Relaxed structures from a DFT study of these cases:
- bulk wurtzite Al0.75Y0.25N; ordered alloy with zigzag chains of the rarer cation, stress-free
- bulk rock-salt TaN; stress-free
- a shorted capacitor of wurtzite Al0.75Y0.25N (0001) between Ta-ended TaN(111) electrodes; 8 cation planes thick, ordered alloy with zigzag chains of the rarer cation, rock-salt TaN strained to fit the film, abrupt single-domain model

They can include metastable forms, forms that only their symmetry keeps from distorting, and reference structures, such as a clean host or a free molecule. Many lattices were held, and may come from another functional. Learned potentials proposed many of the starting structures, and made any amorphous part.

A periodic stack of film and electrode (24 Al, 44 N, 16 Ta and 8 Y atoms), relaxed in r2SCAN+rVV10 with its third lattice vector free:
92
Lattice="6.4984 0 0 -3.4412 5.7344 0 1.7211 -1.1106 30.3552" pbc="T T T"
Y 2.896 5.567 0.029
N 1.526 3.084 1.769
N 0.006 5.608 1.772
N 4.749 2.844 1.871
N 6.423 -0.065 2.337
Al -0.103 3.829 2.412
Al 4.819 0.944 2.526
Al 3.117 3.782 2.54
Y 1.787 1.054 2.613
N 4.531 1.024 4.366
N 3.049 3.49 4.374
N -0.181 3.771 4.396
N 1.618 0.952 4.9
Al 4.68 2.789 5.019
Y 6.255 -0.162 5.085
Al 3.193 -0.083 5.114
Al 1.443 2.828 5.118
N 3.459 -0.171 6.945
N 1.492 3.102 6.948
N 4.747 2.829 6.973
N 6.379 -0.091 7.413
Y 1.737 1.021 7.638
Al -0.122 3.807 7.607
Al 4.81 0.935 7.666
Al 3.105 3.776 7.665
N 4.546 1.034 9.503
N 3.067 3.497 9.503
N -0.183 3.772 9.552
N 1.626 0.958 9.957
Y 6.277 -0.152 10.176
Al 3.187 -0.061 10.234
Al 1.461 2.815 10.233
Al 4.684 2.792 10.163
N 3.421 -0.16 12.08
N 4.745 2.83 12.108
N 1.484 3.067 12.079
N 6.353 -0.106 12.465
Al -0.127 3.805 12.706
Al 4.809 0.925 12.78
Y 1.68 0.99 12.8
Al 3.094 3.781 12.779
N 4.576 1.039 14.619
N 3.085 3.523 14.619
N -0.153 3.79 14.664
N 1.568 0.923 15.162
Al 3.215 -0.06 15.319
Al 1.476 2.838 15.319
Al 4.713 2.81 15.278
Y 6.147 -0.228 15.554
N 3.638 -0.082 17.159
N 4.873 2.907 17.22
N 1.655 3.223 17.159
Y 1.796 1.06 17.626
N 6.434 -0.056 17.89
Al 0.017 3.893 17.875
Al 4.896 1.061 18.112
Al 3.253 3.796 18.11
N 1.745 1.026 19.766
Ta 6.562 0.019 20.392
Ta 3.261 -0.004 20.549
Ta 1.559 2.841 20.556
Ta 4.733 2.826 20.662
N 4.938 0.887 21.659
N -0.068 3.839 21.704
N 3.103 3.904 21.67
Ta 1.679 -0.773 22.742
Ta 0.175 1.808 22.754
Ta 3.204 1.828 22.847
Ta 1.611 4.858 22.811
N 3.313 0.018 24.017
N 1.564 2.846 24.038
N 4.845 2.852 24.013
N 6.55 0.055 24.099
Ta -0.034 3.945 25.227
Ta 3.187 3.39 25.334
Ta 1.666 0.916 25.519
Ta 4.807 0.929 25.473
N -0.06 2.138 26.262
N -1.755 4.573 26.268
N 1.616 4.661 26.364
Ta 6.622 -0.48 27.647
N 1.729 0.893 27.649
Ta 3.289 -0.367 27.7
Ta 1.389 2.846 27.662
Ta 4.923 2.839 27.65
N 4.814 2.382 29.597
N 6.377 -0.07 29.66
N 3.381 -0.14 29.848
N 1.549 2.668 29.776
Al 1.493 4.584 30.232
Al 3.177 1.685 30.257
Al 6.447 1.68 30.287
